Relaxed structures from a DFT study of interstitial H at the intrinsic stacking fault on (111) in GaN (F-43m)

They can include metastable forms and reference structures, such as a clean host or a free molecule. Learned potentials proposed many of the starting structures, and made any amorphous part.

A guest at one site (Ga96HN96, charge +1), relaxed in r2SCAN:
193
Lattice="9.543 -5.5097 0 0 11.0193 0 0 0 20.7713" pbc="T T T"
Ga 9.54 -5.505 0.011
Ga 4.769 -2.751 0.011
Ga 7.951 -2.751 0.013
Ga 3.179 0.005 0.011
Ga 6.36 0.004 0.011
Ga 9.54 0.004 0.011
Ga 1.589 2.76 0.011
Ga 4.77 2.76 0.01
Ga 7.949 2.759 0.01
Ga 3.178 5.514 0.011
Ga 6.359 5.514 0.01
Ga 1.587 8.27 0.013
N 9.538 -5.507 1.958
N 4.766 -2.752 1.957
N 7.948 -2.752 1.959
N 3.176 0.004 1.958
N 6.357 0.003 1.958
N 9.538 0.002 1.957
N 1.586 2.758 1.958
N 4.767 2.758 1.957
N 7.948 2.758 1.957
N 3.176 5.512 1.958
N 6.357 5.513 1.957
N 1.585 8.268 1.959
Ga 6.356 -3.67 2.601
Ga 9.538 -3.67 2.603
Ga 1.586 -0.915 2.603
Ga 4.767 -0.915 2.602
Ga 7.947 -0.915 2.602
Ga 3.177 1.84 2.603
Ga 6.357 1.84 2.602
Ga 9.538 1.839 2.601
Ga 1.586 4.594 2.602
Ga 4.767 4.595 2.602
Ga 7.947 4.594 2.601
Ga 3.176 7.349 2.602
N 9.536 -3.672 4.554
N 4.764 -0.916 4.553
N 7.944 -0.916 4.553
N 3.174 1.838 4.555
N 6.356 1.839 4.553
N 9.536 1.836 4.552
N 1.584 4.592 4.553
N 4.765 4.593 4.553
N 7.945 4.593 4.553
N 3.173 7.347 4.553
N 6.353 7.349 4.552
N 1.583 10.103 4.554
Ga 6.354 -1.835 5.194
Ga 9.534 -1.834 5.191
Ga 1.583 0.92 5.193
Ga 4.766 0.921 5.193
Ga 7.945 0.919 5.195
Ga 3.175 3.676 5.193
Ga 6.354 3.675 5.195
Ga 9.535 3.671 5.189
Ga 1.583 6.429 5.194
Ga 4.764 6.43 5.195
Ga 7.942 6.431 5.189
Ga 3.174 9.182 5.191
N 6.352 -1.836 7.149
N 9.531 -1.833 7.146
N 4.765 0.92 7.148
N 7.943 0.918 7.149
N 3.174 3.675 7.148
N 9.533 3.667 7.143
N 1.581 6.428 7.149
N 4.762 6.428 7.149
N 7.937 6.431 7.143
N 3.173 9.179 7.145
N 1.58 0.918 7.154
N 6.351 3.673 7.151
Ga 7.942 -2.753 7.787
Ga 3.18 -0.006 7.774
Ga 6.354 -0.001 7.79
Ga 9.533 0.003 7.789
Ga 1.58 2.765 7.774
Ga 4.762 2.755 7.792
Ga 7.941 2.753 7.789
Ga 3.172 5.512 7.79
Ga 6.349 5.509 7.789
Ga 9.52 5.502 7.761
Ga 1.582 8.263 7.787
Ga 4.764 8.263 7.789
N 7.943 -2.754 9.743
N 3.169 -0.006 9.736
N 6.351 -0.001 9.745
N 9.533 0.002 9.744
N 1.575 2.757 9.736
N 7.941 2.754 9.744
N 3.17 5.51 9.745
N 6.35 5.509 9.744
N 9.505 5.493 9.723
N 1.582 8.264 9.743
N 4.763 8.264 9.744
N 4.757 2.752 9.751
Ga 1.544 0.897 10.243
Ga 6.351 -1.837 10.385
Ga 9.528 -1.831 10.38
Ga 4.766 0.913 10.38
Ga 7.942 0.919 10.382
Ga 3.169 3.679 10.38
Ga 6.351 3.673 10.384
Ga 9.532 3.662 10.374
Ga 1.58 6.427 10.385
Ga 4.762 6.427 10.382
Ga 7.932 6.433 10.374
Ga 3.173 9.176 10.38
H 2.558 1.484 11.995
N 7.974 -4.58 12.332
N 6.355 -1.832 12.338
N 9.512 -1.809 12.337
N 4.753 0.913 12.344
N 7.945 0.937 12.335
N 1.701 0.988 12.286
N 3.162 3.668 12.344
N 6.357 3.676 12.337
N 1.586 6.428 12.338
N 4.779 6.421 12.335
N 0.015 9.204 12.332
N 3.184 9.151 12.337
Ga 7.937 -2.742 12.993
Ga 6.368 0.005 12.987
Ga 9.528 0.03 12.991
Ga 4.771 2.761 12.997
Ga 7.946 2.764 12.986
Ga 3.184 5.521 12.987
Ga 6.361 5.508 12.986
Ga 9.487 5.483 13.01
Ga 4.785 8.245 12.991
Ga 1.589 8.253 12.993
Ga 3.266 -0.11 13.063
Ga 1.532 2.892 13.063
N 4.774 -2.751 14.936
N 7.952 -2.749 14.936
N 0.021 0.018 14.922
N 6.364 0.007 14.934
N 4.772 2.761 14.937
N 7.957 2.766 14.931
N 0 5.519 14.937
N 3.183 5.516 14.934
N 6.369 5.516 14.931
N 1.59 8.27 14.936
N 3.187 -0.003 14.965
N 1.586 2.771 14.965
Ga 6.363 -3.669 15.594
Ga 9.535 -3.659 15.605
Ga 4.792 -0.923 15.612
Ga 7.954 -0.91 15.593
Ga 3.188 1.846 15.598
Ga 6.365 1.844 15.59
Ga 9.542 1.844 15.594
Ga 1.591 4.62 15.612
Ga 4.774 4.6 15.59
Ga 7.953 4.597 15.591
Ga 3.184 7.352 15.593
Ga 1.594 10.095 15.605
N 6.362 -3.668 17.535
N 9.542 -3.669 17.539
N 1.589 -0.913 17.539
N 4.775 -0.914 17.545
N 7.953 -0.913 17.535
N 3.181 1.842 17.536
N 6.363 1.843 17.532
N 9.542 1.843 17.535
N 1.591 4.601 17.545
N 4.772 4.598 17.532
N 7.957 4.6 17.529
N 3.18 7.353 17.535
Ga 7.95 -4.586 18.191
Ga 3.181 -1.832 18.192
Ga 6.366 -1.834 18.194
Ga 9.542 -1.83 18.192
Ga 1.591 0.924 18.191
Ga 4.773 0.925 18.19
Ga 7.952 0.923 18.188
Ga 3.183 3.68 18.19
Ga 6.363 3.679 18.184
Ga 9.542 3.677 18.191
Ga 1.59 6.438 18.194
Ga 4.77 6.434 18.188
N 7.95 -4.588 20.133
N 3.178 -1.832 20.134
N 6.361 -1.833 20.135
N 9.541 -1.833 20.134
N 1.588 0.923 20.133
N 4.77 0.923 20.133
N 7.95 0.922 20.132
N 3.18 3.678 20.133
N 6.361 3.678 20.129
N 9.54 3.678 20.133
N 1.588 6.434 20.135
N 4.769 6.432 20.132

A guest at one site (Ga96HN96, charge +1), relaxed in r2SCAN:
193
Lattice="9.543 -5.5097 0 0 11.0193 0 0 0 20.7713" pbc="T T T"
Ga 4.781 -2.757 0.013
Ga 7.955 -2.751 0.015
Ga 0.002 0.002 0.018
Ga 3.184 0 0.015
Ga 6.364 0.002 0.004
Ga 1.592 2.759 0.015
Ga 4.767 2.752 0.013
Ga 7.952 2.756 0.015
Ga 0.002 5.519 0.013
Ga 3.183 5.511 0.004
Ga 6.363 5.51 0.015
Ga 1.595 8.266 0.015
N 4.778 -2.756 1.959
N 7.956 -2.753 1.961
N 0.002 0.002 1.964
N 3.183 0.001 1.961
N 6.364 0.002 1.951
N 1.592 2.757 1.961
N 4.769 2.754 1.959
N 7.954 2.757 1.961
N 0.002 5.517 1.959
N 3.183 5.511 1.951
N 6.364 5.51 1.961
N 1.593 8.267 1.961
Ga 6.367 -3.673 2.605
Ga 1.593 -0.917 2.605
Ga 4.775 -0.918 2.597
Ga 7.954 -0.915 2.597
Ga 0.002 1.838 2.605
Ga 3.18 1.836 2.605
Ga 6.362 1.837 2.597
Ga 1.593 4.595 2.597
Ga 4.772 4.592 2.597
Ga 7.955 4.593 2.605
Ga 3.185 7.347 2.597
Ga 0.002 7.351 2.605
N 4.774 -0.916 4.546
N 7.954 -0.916 4.546
N 6.364 1.837 4.546
N 1.593 4.594 4.546
N 4.773 4.593 4.546
N 3.183 7.347 4.546
N 6.367 -3.673 4.557
N 1.592 -0.916 4.558
N 0.002 1.838 4.558
N 3.18 1.836 4.557
N 7.955 4.593 4.558
N 0.002 7.352 4.557
Ga 7.956 -4.591 5.199
Ga 3.187 -1.837 5.184
Ga 6.363 -1.833 5.187
Ga 1.591 0.919 5.199
Ga 4.775 0.92 5.187
Ga 7.954 0.918 5.187
Ga 0.002 3.679 5.184
Ga 3.184 3.676 5.187
Ga 6.36 3.673 5.184
Ga 1.593 6.428 5.187
Ga 4.772 6.43 5.187
Ga 0.002 9.187 5.199
N 3.189 -1.838 7.136
N 6.361 -1.832 7.138
N 4.778 0.921 7.138
N 7.953 0.916 7.138
N 0.002 3.682 7.136
N 3.186 3.678 7.138
N 6.358 3.671 7.136
N 1.593 6.425 7.138
N 4.769 6.431 7.138
N 7.957 -4.591 7.163
N 1.59 0.919 7.163
N 0.002 9.187 7.163
Ga 4.777 -2.755 7.785
Ga 7.954 -2.738 7.768
Ga 0.002 0.002 7.798
Ga 3.197 -0.005 7.768
Ga 6.364 0.002 7.785
Ga 7.942 2.748 7.768
Ga 1.593 2.772 7.768
Ga 4.77 2.754 7.785
Ga 0.002 5.516 7.785
Ga 3.183 5.511 7.785
Ga 6.35 5.504 7.768
Ga 1.606 8.257 7.768
N 4.777 -2.755 9.738
N 7.95 -2.726 9.719
N 3.208 -0.009 9.719
N 6.364 0.002 9.737
N 7.933 2.739 9.719
N 1.596 2.784 9.719
N 4.77 2.754 9.738
N 0.002 5.515 9.738
N 3.183 5.511 9.737
N 6.338 5.501 9.719
N 1.614 8.249 9.719
N 0.002 0.002 9.815
Ga 7.88 -4.547 10.3
Ga 1.667 0.963 10.3
Ga 0.002 9.098 10.3
Ga 3.19 -1.839 10.379
Ga 6.356 -1.825 10.385
Ga 4.786 0.922 10.385
Ga 7.95 0.908 10.385
Ga 0.002 3.683 10.379
Ga 3.191 3.684 10.385
Ga 6.357 3.671 10.379
Ga 1.597 6.418 10.385
Ga 4.761 6.431 10.385
N 7.918 -4.569 12.283
N 3.184 -1.836 12.329
N 6.367 -1.836 12.336
Ga 0.002 0.001 12.293
N 1.628 0.941 12.284
N 4.771 0.917 12.336
N 7.954 0.923 12.336
N 0.002 3.676 12.329
N 3.179 3.673 12.336
N 6.363 3.674 12.329
N 1.593 6.433 12.336
N 4.776 6.427 12.336
N 0.002 9.142 12.283
Ga 4.778 -2.756 12.983
Ga 7.96 -2.74 12.986
Ga 3.191 -0.01 12.986
Ga 6.364 0.001 12.984
Ga 1.586 2.769 12.986
Ga 4.769 2.754 12.983
Ga 7.94 2.755 12.986
Ga 0.002 5.517 12.983
Ga 3.183 5.511 12.984
Ga 6.356 5.499 12.986
Ga 1.607 8.265 12.986
H 0.003 0.003 14.198
N 4.776 -2.755 14.93
N 7.958 -2.755 14.932
N 3.179 -0.001 14.932
N 6.364 0.002 14.931
N 1.589 2.754 14.932
N 4.771 2.755 14.93
N 7.954 2.761 14.932
N 0.002 5.514 14.93
N 3.183 5.511 14.931
N 6.368 5.509 14.932
N 1.592 8.27 14.932
N 0.002 0.002 15.207
Ga 6.364 -3.672 15.589
Ga 4.78 -0.92 15.587
Ga 7.954 -0.909 15.587
Ga 3.182 1.838 15.589
Ga 6.358 1.834 15.587
Ga 1.593 4.601 15.587
Ga 4.767 4.59 15.587
Ga 0.002 7.348 15.589
Ga 3.189 7.343 15.587
Ga 1.65 -0.95 15.654
Ga 0.002 1.905 15.654
Ga 7.897 4.56 15.653
N 6.367 -3.673 17.532
N 4.775 -0.919 17.532
N 7.956 -0.914 17.532
N 3.18 1.836 17.532
N 6.361 1.838 17.532
N 1.591 4.596 17.532
N 4.772 4.59 17.532
N 3.186 7.348 17.532
N 0.002 7.351 17.532
N 1.606 -0.924 17.576
N 0.002 1.854 17.576
N 7.941 4.585 17.576
Ga 7.95 -4.587 18.205
Ga 3.198 -1.843 18.207
Ga 6.367 -1.835 18.184
Ga 1.597 0.922 18.205
Ga 4.772 0.917 18.184
Ga 7.953 0.923 18.184
Ga 0.002 3.692 18.207
Ga 3.18 3.674 18.184
Ga 6.349 3.666 18.207
Ga 1.594 6.433 18.184
Ga 4.775 6.427 18.184
Ga 0.002 9.18 18.205
N 7.954 -4.589 20.144
N 3.19 -1.839 20.145
N 6.367 -1.836 20.129
N 1.593 0.92 20.144
N 4.771 0.918 20.129
N 7.954 0.923 20.129
N 0.002 3.683 20.145
N 3.18 3.674 20.129
N 6.357 3.671 20.145
N 1.593 6.432 20.129
N 4.776 6.428 20.129
N 0.002 9.183 20.144

A guest at one site (Ga96HN96, charge +1), relaxed in r2SCAN:
193
Lattice="9.543 -5.5097 0 0 11.0193 0 0 0 20.7713" pbc="T T T"
N 7.951 -2.753 1.944
N 6.363 -0.001 1.947
N 9.54 0 1.944
N 7.954 2.756 1.944
N 3.181 5.511 1.947
N 6.364 5.51 1.944
N 9.541 5.509 1.947
N 1.591 8.262 1.944
N 4.77 8.262 1.944
N 3.181 0.004 1.977
N 1.594 2.753 1.977
N 4.768 2.753 1.977
Ga 3.181 1.836 2.524
Ga 6.362 -3.673 2.586
Ga 9.526 -3.678 2.586
Ga 4.783 -0.93 2.586
Ga 7.954 -0.92 2.59
Ga 6.378 1.832 2.586
Ga 1.586 4.608 2.586
Ga 4.775 4.608 2.586
Ga 7.95 4.59 2.59
Ga 0 7.346 2.586
Ga 3.181 7.349 2.59
Ga 1.578 10.089 2.586
N 6.362 -3.673 4.538
N 9.514 -3.669 4.536
N 4.782 -0.945 4.536
N 7.955 -0.92 4.543
N 6.39 1.841 4.536
N 1.572 4.614 4.536
N 4.789 4.614 4.536
N 7.949 4.59 4.543
N 0 7.346 4.538
N 3.181 7.349 4.543
N 1.579 10.074 4.536
N 3.181 1.837 4.697
Ga 6.38 -1.854 5.199
Ga 9.539 -1.834 5.199
Ga 1.456 0.841 5.193
Ga 4.905 0.841 5.193
Ga 7.976 0.911 5.199
Ga 6.366 3.676 5.199
Ga 9.524 3.656 5.199
Ga 3.181 3.828 5.193
Ga 7.928 6.42 5.199
Ga 1.585 6.453 5.199
Ga 4.777 6.453 5.199
Ga 3.181 9.178 5.199
H 3.181 1.836 5.73
N 7.951 -4.592 7.142
N 6.363 -1.837 7.142
N 9.541 -1.835 7.14
N 1.587 0.917 7.129
N 4.774 0.917 7.129
N 7.953 0.918 7.142
N 3.181 3.676 7.129
N 6.364 3.674 7.14
N 9.542 3.673 7.142
N 1.59 6.429 7.142
N 4.771 6.429 7.142
N 3.181 9.18 7.14
Ga 4.773 -2.755 7.801
Ga 7.952 -2.756 7.801
Ga 3.181 -0.012 7.799
Ga 6.37 -0.005 7.808
Ga 1.58 2.761 7.799
Ga 4.782 2.761 7.799
Ga 7.953 2.753 7.801
Ga 0.001 5.511 7.801
Ga 3.181 5.519 7.808
Ga 6.361 5.511 7.801
Ga 9.534 5.505 7.808
Ga 1.589 8.265 7.801
N 4.771 -2.754 9.741
N 7.953 -2.755 9.741
N 0 0 9.743
N 3.181 0.001 9.735
N 6.362 0 9.743
N 1.591 2.754 9.735
N 4.77 2.754 9.735
N 7.952 2.755 9.741
N 0 5.509 9.741
N 3.181 5.51 9.743
N 6.361 5.509 9.741
N 1.59 8.265 9.741
Ga 7.951 -4.591 10.395
Ga 3.181 -1.837 10.394
Ga 6.362 -1.838 10.395
Ga 1.591 0.918 10.393
Ga 4.771 0.918 10.393
Ga 7.953 0.919 10.395
Ga 0 3.673 10.394
Ga 3.181 3.673 10.393
Ga 6.362 3.673 10.394
Ga 1.589 6.429 10.395
Ga 4.772 6.429 10.395
Ga -0.001 9.182 10.395
N 7.952 -4.592 12.338
N 3.181 -1.835 12.336
N 6.362 -1.837 12.338
N 1.59 0.918 12.336
N 4.771 0.918 12.336
N 7.952 0.918 12.338
N 0.001 3.672 12.336
N 3.181 3.673 12.336
N 6.361 3.672 12.336
N 1.59 6.428 12.338
N 4.771 6.428 12.338
N -0.001 9.183 12.338
Ga 4.771 -2.754 12.984
Ga 7.953 -2.755 12.984
Ga 0 0 12.984
Ga 3.181 0 12.985
Ga 6.362 0 12.984
Ga 1.591 2.755 12.985
Ga 4.771 2.755 12.985
Ga 7.952 2.755 12.984
Ga 0 5.509 12.984
Ga 3.181 5.51 12.984
Ga 6.361 5.509 12.984
Ga 1.59 8.265 12.984
N 4.771 -2.754 14.932
N 7.953 -2.755 14.932
N -0.001 0 14.933
N 3.181 0.001 14.933
N 6.362 0 14.933
N 1.591 2.754 14.933
N 4.771 2.754 14.933
N 7.951 2.754 14.932
N 0 5.509 14.932
N 3.181 5.51 14.933
N 6.361 5.509 14.932
N 1.59 8.265 14.932
Ga 6.362 -3.673 15.576
Ga 1.59 -0.918 15.578
Ga 4.771 -0.918 15.578
Ga 7.953 -0.919 15.577
Ga 0 1.836 15.578
Ga 3.181 1.836 15.579
Ga 6.361 1.836 15.578
Ga 1.591 4.591 15.578
Ga 4.771 4.591 15.578
Ga 7.951 4.591 15.577
Ga 0 7.346 15.576
Ga 3.181 7.347 15.577
N 6.362 -3.673 17.527
N 1.59 -0.917 17.531
N 4.771 -0.917 17.531
N 7.954 -0.919 17.529
N 0.001 1.836 17.531
N 3.181 1.836 17.533
N 6.361 1.836 17.531
N 1.591 4.591 17.531
N 4.77 4.591 17.531
N 7.95 4.59 17.529
N 0 7.346 17.527
N 3.181 7.348 17.529
Ga 7.952 -4.592 18.168
Ga 3.181 -1.835 18.171
Ga 6.362 -1.837 18.168
Ga 1.59 0.918 18.173
Ga 4.771 0.918 18.173
Ga 7.953 0.918 18.168
Ga 0.001 3.672 18.171
Ga 3.181 3.673 18.173
Ga 6.36 3.672 18.171
Ga 1.59 6.429 18.168
Ga 4.771 6.429 18.168
Ga -0.001 9.182 18.168
N 7.952 -4.592 20.122
N 3.181 -1.833 20.13
N 6.362 -1.836 20.122
N 1.591 0.919 20.133
N 4.77 0.919 20.133
N 7.952 0.918 20.122
N 0.002 3.671 20.13
N 3.181 3.672 20.133
N 6.359 3.671 20.13
N 1.59 6.428 20.122
N 4.771 6.428 20.122
N 0 9.183 20.122
Ga 4.773 -2.756 20.761
Ga 7.95 -2.755 20.761
Ga 3.181 -0.002 20.765
Ga 6.365 -0.002 20.762
Ga 1.589 2.756 20.765
Ga 4.773 2.756 20.765
Ga 7.954 2.754 20.761
Ga -0.001 5.512 20.761
Ga 3.181 5.514 20.762
Ga 6.362 5.512 20.761
Ga 9.539 5.508 20.762
Ga 1.589 8.263 20.761

A guest at one site (Ga96HN96, charge +1), relaxed in r2SCAN:
193
Lattice="9.543 -5.5097 0 0 11.0193 0 0 0 20.7713" pbc="T T T"
N 7.936 -2.754 1.943
N 3.174 -0.004 1.949
N 1.583 2.751 1.949
N 9.535 5.505 1.947
N 1.583 8.25 1.943
N 6.353 -0.003 1.951
N 9.535 -0.006 1.95
N 4.766 2.752 1.951
N 7.946 2.75 1.952
N 3.174 5.504 1.951
N 6.354 5.506 1.952
N 4.762 8.261 1.95
Ga 9.523 -3.67 2.561
Ga 4.765 -0.923 2.588
Ga 7.943 -0.92 2.59
Ga 3.179 1.835 2.578
Ga 6.355 1.832 2.591
Ga 9.534 1.828 2.588
Ga 1.583 4.589 2.588
Ga 4.764 4.588 2.591
Ga 7.943 4.586 2.588
Ga 3.174 7.339 2.59
Ga 6.351 7.343 2.588
Ga 1.583 10.082 2.561
N 9.511 -3.667 4.525
N 4.763 -0.925 4.546
N 7.943 -0.922 4.546
N 6.349 1.832 4.548
N 9.534 1.828 4.546
N 1.581 4.588 4.546
N 4.761 4.583 4.548
N 7.943 4.586 4.547
N 3.173 7.34 4.546
N 6.35 7.343 4.546
N 1.579 10.07 4.525
N 3.16 1.825 4.551
Ga 1.532 0.885 5.034
Ga 6.355 -1.841 5.19
Ga 9.534 -1.831 5.185
Ga 4.769 0.905 5.186
Ga 7.943 0.914 5.186
Ga 3.168 3.678 5.186
Ga 6.351 3.667 5.19
Ga 9.527 3.658 5.177
Ga 1.583 6.425 5.19
Ga 4.763 6.422 5.186
Ga 7.931 6.422 5.177
Ga 3.181 9.172 5.185
H 2.538 1.465 6.721
N 7.976 -4.581 7.135
N 6.361 -1.834 7.143
N 9.523 -1.817 7.141
N 4.762 0.913 7.15
N 7.952 0.933 7.139
N 1.707 0.986 7.102
N 3.171 3.668 7.15
N 6.362 3.674 7.143
N 1.592 6.426 7.143
N 4.783 6.421 7.139
N 0.021 9.199 7.135
N 3.188 9.155 7.141
Ga 7.945 -2.743 7.802
Ga 6.374 0.004 7.797
Ga 9.534 0.024 7.799
Ga 4.777 2.758 7.81
Ga 7.952 2.761 7.796
Ga 3.191 5.518 7.797
Ga 6.367 5.506 7.796
Ga 9.494 5.482 7.808
Ga 4.788 8.245 7.799
Ga 1.597 8.252 7.802
Ga 3.269 -0.101 7.872
Ga 1.547 2.881 7.872
N 4.778 -2.754 9.742
N 7.957 -2.749 9.743
N 0.025 0.015 9.721
N 6.369 0.005 9.741
N 4.776 2.758 9.749
N 7.963 2.765 9.738
N 0.004 5.515 9.742
N 3.189 5.513 9.741
N 6.376 5.514 9.738
N 1.598 8.266 9.743
N 3.193 -0.008 9.774
N 1.59 2.77 9.774
Ga 7.959 -4.581 10.396
Ga 6.364 -1.831 10.399
Ga 9.531 -1.822 10.418
Ga 1.605 0.927 10.406
Ga 4.79 0.926 10.412
Ga 7.958 0.927 10.397
Ga 3.197 3.685 10.412
Ga 6.371 3.679 10.397
Ga 1.596 6.428 10.399
Ga 4.781 6.429 10.397
Ga 0.012 9.183 10.396
Ga 3.188 9.166 10.418
N 7.961 -4.59 12.334
N 6.365 -1.834 12.34
N 1.596 0.922 12.339
N 4.777 0.921 12.346
N 7.957 0.923 12.338
N 3.186 3.677 12.346
N 6.367 3.676 12.337
N 1.594 6.43 12.34
N 4.777 6.429 12.338
N 0.005 9.189 12.334
N 3.185 -1.838 12.35
N 0.001 3.678 12.35
Ga 4.778 -2.755 12.994
Ga 7.954 -2.754 12.993
Ga 0.005 0.003 12.992
Ga 3.186 0.001 12.994
Ga 6.369 0.002 12.993
Ga 1.594 2.759 12.994
Ga 4.778 2.759 12.995
Ga 7.957 2.759 12.988
Ga 0.003 5.516 12.994
Ga 3.186 5.515 12.993
Ga 6.368 5.511 12.988
Ga 1.592 8.265 12.993
N 4.773 -2.754 14.937
N 7.953 -2.755 14.936
N 0.002 0.001 14.933
N 3.182 0.001 14.935
N 6.364 0.001 14.936
N 1.592 2.755 14.935
N 4.774 2.756 14.937
N 7.955 2.756 14.932
N 0.001 5.511 14.937
N 3.183 5.512 14.936
N 6.364 5.511 14.932
N 1.59 8.265 14.936
Ga 6.363 -3.673 15.585
Ga 1.591 -0.918 15.584
Ga 4.773 -0.917 15.584
Ga 7.954 -0.918 15.585
Ga 0.001 1.837 15.584
Ga 3.183 1.838 15.584
Ga 6.364 1.838 15.584
Ga 1.592 4.592 15.584
Ga 4.773 4.593 15.584
Ga 7.953 4.592 15.582
Ga 0 7.347 15.585
Ga 3.181 7.347 15.585
N 9.541 -3.674 17.53
N 4.769 -0.918 17.53
N 7.951 -0.919 17.531
N 3.18 1.836 17.531
N 6.361 1.836 17.531
N 9.541 1.835 17.531
N 1.589 4.59 17.53
N 4.77 4.591 17.531
N 7.951 4.591 17.529
N 3.179 7.345 17.531
N 6.36 7.345 17.531
N 1.588 10.1 17.53
Ga 6.359 -1.837 18.174
Ga 9.541 -1.838 18.174
Ga 1.589 0.917 18.174
Ga 4.77 0.918 18.175
Ga 7.95 0.917 18.176
Ga 3.18 3.672 18.175
Ga 6.36 3.672 18.176
Ga 9.54 3.672 18.174
Ga 1.588 6.426 18.174
Ga 4.769 6.427 18.176
Ga 7.95 6.427 18.174
Ga 3.179 9.182 18.174
N 6.354 -1.837 20.124
N 9.538 -1.84 20.125
N 1.586 0.916 20.125
N 4.767 0.917 20.126
N 7.948 0.915 20.127
N 3.177 3.67 20.126
N 6.358 3.671 20.127
N 9.538 3.669 20.125
N 1.586 6.422 20.124
N 4.766 6.426 20.127
N 7.947 6.426 20.125
N 3.175 9.18 20.125
Ga 7.943 -2.755 20.76
Ga 3.177 -0.002 20.763
Ga 6.357 -0.002 20.768
Ga 9.538 -0.004 20.767
Ga 1.586 2.753 20.763
Ga 4.768 2.753 20.766
Ga 7.948 2.751 20.768
Ga 3.176 5.506 20.768
Ga 6.356 5.507 20.768
Ga 9.537 5.506 20.761
Ga 1.585 8.257 20.76
Ga 4.765 8.262 20.767
